Relaxed structures: I4/mmm Ba2ZnN2(110) on F-43m InP(110)

2 cells of Ba2ZnN2(110) on 3 of InP(110), with [1-10] along [001]; the film is strained by +0.4% and −3.3% in the plane and +1.4% along its normal. The learned potential PET-MAD placed the film on the substrate, for up to three pairs of terminations. DFT then relaxed up to 6 Å on each side of the interface, with the rest of the substrate held and the rest of the film rigid, and the same atoms of each slab alone.

The interface (32 Ba, 33 In, 32 N, 33 P and 16 Zn atoms), relaxed in r2SCAN+rVV10:
146
Lattice="0 5.886 0 -12.4861 0 0 0 0 57.6" pbc="T T F"
P -10.407 4.235 6.702
P -6.245 4.235 6.702
P -2.083 4.235 6.702
In -8.327 5.468 7.363
In -4.165 5.468 7.363
In -0.003 5.468 7.363
In -10.403 2.93 8.923
In -6.24 2.93 8.923
In -2.079 2.93 8.923
P -12.484 1.466 9.023
P -8.322 1.466 9.023
P -4.16 1.466 9.023
P -10.404 4.383 11.056
P -6.242 4.383 11.056
P -2.08 4.383 11.056
In -12.484 5.865 11.116
In -8.322 5.865 11.116
In -4.16 5.865 11.116
P -8.324 1.472 13.163
P -4.162 1.472 13.163
P 0 1.472 13.163
In -10.405 2.943 13.163
In -6.243 2.943 13.163
In -2.081 2.943 13.163
In -8.324 0 15.244
In -4.162 0 15.244
In 0 0 15.244
P -10.405 4.415 15.244
P -6.243 4.415 15.244
P -2.081 4.415 15.244
P -8.324 1.472 17.325
P -4.162 1.472 17.325
P 0 1.472 17.325
In -10.405 2.943 17.325
In -6.243 2.943 17.325
In -2.081 2.943 17.325
In -8.324 0 19.406
In -4.162 0 19.406
In 0 0 19.406
P -10.405 4.415 19.406
P -6.243 4.415 19.406
P -2.081 4.415 19.406
P -8.324 1.472 21.487
P -4.162 1.472 21.487
P 0 1.472 21.487
In -10.405 2.943 21.487
In -6.243 2.943 21.487
In -2.081 2.943 21.487
P -10.429 4.43 23.539
In -8.309 5.826 23.499
In -4.147 0.017 23.597
In -0.005 0.017 23.593
P -6.201 4.409 23.584
P -2.076 4.4 23.59
P -8.316 1.551 25.419
In -10.384 3.005 25.635
P -12.434 1.449 25.726
P -4.169 1.448 25.746
In -2.056 2.895 25.658
In -6.246 2.982 25.701
In -8.418 0.403 27.624
P -1.981 4.217 27.803
P -10.207 4.332 27.782
P -6.402 4.435 27.847
In -4.088 5.749 27.75
In -12.422 5.77 27.759
N -6.678 3.649 29.333
Zn -8.578 2.994 29.422
Zn -2.063 0.359 29.914
N -3.912 0.444 29.956
N -0.211 0.444 29.953
Ba -12.318 3.111 30.037
Ba -4.122 3.211 29.971
Ba -6.528 0.479 30.324
Ba -10.128 0.152 30.53
N -9.461 2.648 31.069
N -4.295 3.138 32.84
Zn -2.471 3.155 32.874
N -0.674 3.205 32.869
Ba -0.432 0.196 33.033
Ba -6.891 3.188 32.975
N -6.788 0.219 33.094
Ba -4.255 0.208 33.094
N -10.404 0.053 33.327
Zn -8.596 0.2 33.256
Ba -10.55 3.094 33.27
N -4.167 0.078 36.059
Ba -10.531 0.19 36.061
Ba -6.689 0.176 36.062
Zn -2.367 0.185 36.062
N -0.567 0.307 36.059
N -10.41 3.021 36.059
Zn -8.61 3.128 36.062
Ba -4.288 3.133 36.061
Ba -0.446 3.119 36.062
N -6.81 3.25 36.059
N -10.41 0.078 39.032
Zn -8.61 0.185 39.036
Ba -4.288 0.19 39.034
Ba -0.446 0.176 39.035
N -6.81 0.307 39.032
N -4.167 3.021 39.032
Ba -10.531 3.133 39.034
Ba -6.689 3.119 39.035
Zn -2.367 3.128 39.036
N -0.567 3.25 39.032
N -4.167 0.078 42.005
Ba -10.531 0.19 42.007
Ba -6.689 0.176 42.008
Zn -2.367 0.185 42.009
N -0.567 0.307 42.005
N -10.41 3.021 42.005
Zn -8.61 3.128 42.009
Ba -4.288 3.133 42.007
Ba -0.446 3.119 42.008
N -6.81 3.25 42.005
N -10.41 0.078 44.978
Zn -8.61 0.185 44.982
Ba -4.288 0.19 44.98
Ba -0.446 0.176 44.982
N -6.81 0.307 44.978
N -4.167 3.021 44.978
Ba -10.531 3.133 44.98
Ba -6.689 3.119 44.982
Zn -2.367 3.128 44.982
N -0.567 3.25 44.978
Ba -10.513 0.179 47.935
Ba -6.707 0.191 47.936
Ba -4.27 3.122 47.935
Ba -0.464 3.134 47.936
N -4.172 0.115 48.019
Zn -2.368 0.186 48.007
N -0.566 0.262 48.019
N -10.415 3.058 48.019
Zn -8.611 3.128 48.007
N -6.809 3.205 48.019
N -10.41 0.078 50.734
N -6.815 0.292 50.735
N -4.167 3.021 50.734
N -0.572 3.235 50.735
Zn -8.612 0.182 50.867
Ba -4.351 0.184 50.881
Ba -0.385 0.185 50.88
Ba -10.594 3.127 50.881
Ba -6.628 3.128 50.88
Zn -2.369 3.125 50.867

The strained slab of I4/mmm Ba2ZnN2(110) alone (32 Ba, 32 N and 16 Zn atoms), relaxed in r2SCAN+rVV10:
80
Lattice="0 5.886 0 -12.4861 0 0 0 0 34.56" pbc="T T F"
Ba -10.512 0.184 6.92
Ba -6.578 0.183 6.92
Zn -2.302 0.183 6.942
Zn -8.545 3.126 6.942
Ba -4.269 3.127 6.922
Ba -0.336 3.127 6.918
N -4.106 0.13 7.069
N -0.497 0.236 7.066
N -10.35 3.074 7.068
N -6.741 3.178 7.068
N -10.348 0.149 9.786
Zn -8.547 0.183 9.805
N -6.747 0.218 9.782
N -4.106 3.092 9.787
Zn -2.305 3.127 9.805
N -0.504 3.162 9.781
Ba -4.199 0.176 9.862
Ba -0.411 0.19 9.859
Ba -10.442 3.12 9.861
Ba -6.655 3.132 9.861
N -4.11 0.074 12.825
Ba -10.475 0.186 12.827
Ba -6.632 0.172 12.828
Zn -2.31 0.181 12.829
N -0.51 0.303 12.825
N -10.353 3.017 12.825
Zn -8.553 3.124 12.829
Ba -4.232 3.129 12.827
Ba -0.389 3.115 12.828
N -6.753 3.246 12.825
N -10.353 0.074 15.798
Zn -8.553 0.181 15.802
Ba -4.232 0.186 15.8
Ba -0.389 0.172 15.801
N -6.753 0.303 15.798
N -4.11 3.017 15.798
Ba -10.475 3.129 15.8
Ba -6.632 3.115 15.801
Zn -2.31 3.124 15.802
N -0.51 3.246 15.798
N -4.11 0.074 18.772
Ba -10.475 0.186 18.773
Ba -6.632 0.172 18.774
Zn -2.31 0.181 18.775
N -0.51 0.303 18.771
N -10.353 3.017 18.772
Zn -8.553 3.124 18.775
Ba -4.232 3.129 18.773
Ba -0.389 3.115 18.774
N -6.753 3.246 18.771
N -10.353 0.074 21.745
Zn -8.553 0.181 21.748
Ba -4.232 0.186 21.746
Ba -0.389 0.172 21.748
N -6.753 0.303 21.744
N -4.11 3.017 21.745
Ba -10.475 3.129 21.746
Ba -6.632 3.115 21.748
Zn -2.31 3.124 21.748
N -0.51 3.246 21.744
Ba -10.457 0.175 24.701
Ba -6.651 0.188 24.702
Ba -4.213 3.118 24.701
Ba -0.408 3.131 24.702
N -4.115 0.111 24.785
Zn -2.311 0.182 24.773
N -0.509 0.259 24.785
N -10.358 3.054 24.785
Zn -8.554 3.125 24.773
N -6.753 3.202 24.785
N -10.353 0.074 27.5
N -6.758 0.288 27.501
N -4.11 3.017 27.5
N -0.515 3.232 27.501
Zn -8.555 0.179 27.633
Ba -4.295 0.181 27.647
Ba -0.328 0.181 27.646
Ba -10.538 3.124 27.647
Ba -6.571 3.124 27.646
Zn -2.312 3.122 27.633
